Relaxed structures: CrNi3Te4

One point defect at a time was put into CrNi3Te4: Ni-on-Cr antisite; Te vacancy. The perfect cell has 32 atoms. Its lattice was held, and the atoms relaxed.

CrNi3Te4 (P-43m), spin-polarized, relaxed in r2SCAN (VASP):
{"group": "P-43m", "cell": {"a": 5.657}, "sites": [["Cr", "1b", 0.5, 0.5, 0.5], ["Ni", "3c", 0, 0.5, 0.5], ["Te", "4e", 0.2368, 0.2368, 0.7632]]}

A neutral Ni-on-Cr antisite in CrNi3Te4 (P-43m), 32-atom cell, spin-polarized, relaxed in PBEsol (our DFT code):
{"group": "I-43m", "cell": {"a": 11.171}, "sites": [["Cr", "6b", 0, 0, 0.5], ["Ni", "2a", 0, 0, 0], ["Ni", "12d", 0, 0.25, 0.5], ["Ni", "12e", 0, 0, 0.2474], ["Te", "8c", 0.1308, 0.1308, 0.8692], ["Te", "24g", 0.1295, 0.1295, 0.3703]]}

A neutral Ni-on-Cr antisite in CrNi3Te4 (P-43m), 32-atom cell, spin-polarized, relaxed in r2SCAN (VASP) (doubtful):
{"group": "I-43m", "cell": {"a": 11.315}, "sites": [["Cr", "6b", 0, 0, 0.5], ["Ni", "2a", 0, 0, 0], ["Ni", "12d", 0, 0.25, 0.5], ["Ni", "12e", 0, 0, 0.2538], ["Te", "8c", 0.1256, 0.1256, 0.8744], ["Te", "24g", 0.1319, 0.3673, 0.6327]]}

A neutral Te vacancy in CrNi3Te4 (P-43m), 32-atom cell, spin-polarized, relaxed in PBEsol (our DFT code):
{"group": "R3m", "cell": {"a": 15.798, "c": 9.674}, "sites": [["Cr", "3a", 0, 0, 0.9848], ["Cr", "9b", 0.0052, 0.5026, 0.0014], ["Ni", "9b", 0.0578, 0.1156, 0.1739], ["Ni", "9b", 0.1697, 0.0848, 0.84], ["Ni", "18c", 0.0819, 0.4097, 0.1621], ["Te", "9b", 0.0071, 0.5035, 0.2576], ["Te", "9b", 0.0871, 0.1741, 0.9218], ["Te", "9b", 0.1666, 0.0833, 0.5852], ["Te", "18c", 0.0984, 0.4276, 0.9071]]}
